Relaxed crystal structures

MnRu3 (Pm-3m), relaxed in r2SCAN:
{"group": "Pm-3m", "cell": {"a": 3.789}, "sites": [["Mn", "1a", 0, 0, 0], ["Ru", "3c", 0, 0.5, 0.5]]}

FeRu3 (Pm-3m), relaxed in r2SCAN:
{"group": "Pm-3m", "cell": {"a": 3.753}, "sites": [["Fe", "1a", 0, 0, 0], ["Ru", "3c", 0, 0.5, 0.5]]}

HfRu3 (Pm-3m), relaxed in r2SCAN:
{"group": "Pm-3m", "cell": {"a": 3.923}, "sites": [["Hf", "1a", 0, 0, 0], ["Ru", "3c", 0, 0.5, 0.5]]}

MnRu3 (Pmmn), relaxed in r2SCAN:
{"group": "Pmmn", "origin": 1, "cell": {"a": 5.358, "b": 4.287, "c": 4.67}, "sites": [["Mn", "2a", 0, 0, 0.6654], ["Ru", "2b", 0, 0.5, 0.3373], ["Ru", "4f", 0.2509, 0, 0.163]]}
